Relaxed structures: Fe2CoGe

The amount of Cu in Fe2CoGe was varied, by putting it in place of one Fe atom (next to 4 Fe and 4 Ge) in cells of 32, 16 and 8 atoms. In each cell the atoms and the lattice relaxed.

Fe2CoGe (F-43m), spin-polarized, relaxed in TM (VASP):
{"group": "F-43m", "cell": {"a": 5.647}, "sites": [["Co", "4b", 0, 0, 0.5], ["Fe", "4a", 0, 0, 0], ["Fe", "4c", 0.25, 0.25, 0.25], ["Ge", "4d", 0.25, 0.25, 0.75]]}

Cu substituting for Fe (next to 4 Fe and 4 Ge) in Fe2CoGe (F-43m), 6.25% Cu, spin-polarized, relaxed in r2SCAN (VASP):
{"group": "F-43m", "cell": {"a": 11.398}, "sites": [["Co", "4c", 0.25, 0.25, 0.25], ["Co", "4d", 0.25, 0.25, 0.75], ["Co", "24f", 0, 0, 0.2467], ["Cu", "4a", 0, 0, 0], ["Fe", "4b", 0, 0, 0.5], ["Fe", "16e", 0.1248, 0.1248, 0.6248], ["Fe", "16e", 0.1279, 0.1279, 0.1279], ["Fe", "24g", 0.0003, 0.25, 0.25], ["Ge", "16e", 0.1234, 0.1234, 0.3766], ["Ge", "16e", 0.1272, 0.1272, 0.8728]]}

Cu substituting for Fe (next to 4 Fe and 4 Ge) in Fe2CoGe (F-43m), 6.25% Cu, spin-polarized, relaxed in PBEsol (GPAW):
{"group": "F-43m", "cell": {"a": 11.326}, "sites": [["Co", "4c", 0.25, 0.25, 0.25], ["Co", "4d", 0.25, 0.25, 0.75], ["Co", "24f", 0, 0, 0.2494], ["Cu", "4a", 0, 0, 0], ["Fe", "4b", 0, 0, 0.5], ["Fe", "16e", 0.1247, 0.1247, 0.6247], ["Fe", "16e", 0.1265, 0.1265, 0.1265], ["Fe", "24g", 0.0003, 0.25, 0.75], ["Ge", "16e", 0.1246, 0.1246, 0.3754], ["Ge", "16e", 0.1261, 0.1261, 0.8739]]}

Cu substituting for Fe (next to 4 Fe and 4 Ge) in Fe2CoGe (F-43m), 12.5% Cu, spin-polarized, relaxed in r2SCAN (VASP):
{"group": "P-43m", "cell": {"a": 5.713}, "sites": [["Co", "1b", 0.5, 0.5, 0.5], ["Co", "3d", 0, 0, 0.5], ["Cu", "1a", 0, 0, 0], ["Fe", "3c", 0, 0.5, 0.5], ["Fe", "4e", 0.2537, 0.2537, 0.7463], ["Ge", "4e", 0.2517, 0.2517, 0.2517]]}

Cu substituting for Fe (next to 4 Fe and 4 Ge) in Fe2CoGe (F-43m), 12.5% Cu, spin-polarized, relaxed in PBEsol (GPAW):
{"group": "P-43m", "cell": {"a": 5.68}, "sites": [["Co", "1b", 0.5, 0.5, 0.5], ["Co", "3d", 0, 0, 0.5], ["Cu", "1a", 0, 0, 0], ["Fe", "3c", 0, 0.5, 0.5], ["Fe", "4e", 0.2527, 0.2527, 0.7473], ["Ge", "4e", 0.2517, 0.2517, 0.2517]]}

Cu substituting for Fe (next to 4 Fe and 4 Ge) in Fe2CoGe (F-43m), 25% Cu, spin-polarized, relaxed in r2SCAN (VASP):
8
Lattice="0 2.8298 -2.8298 0 2.8298 2.8298 5.9122 0 0" pbc="T T T"
Fe 1.531 1.415 -1.415
Ge 4.415 1.415 -1.415
Cu 0 0 0
Co 2.956 0 0
Co 0 2.83 0
Fe 2.956 2.83 0
Ge 1.497 1.415 1.415
Fe 4.382 1.415 1.415

Cu substituting for Fe (next to 4 Fe and 4 Ge) in Fe2CoGe (F-43m), 25% Cu, spin-polarized, relaxed in PBEsol (GPAW):
8
Lattice="0 2.8311 -2.8311 0 2.8311 2.8311 5.7636 0 0" pbc="T T T"
Fe 1.484 1.416 -1.416
Ge 4.31 1.416 -1.416
Cu 0 0 0
Co 2.882 0 0
Co 0 2.831 0
Fe 2.882 2.831 0
Ge 1.454 1.416 1.416
Fe 4.28 1.416 1.416
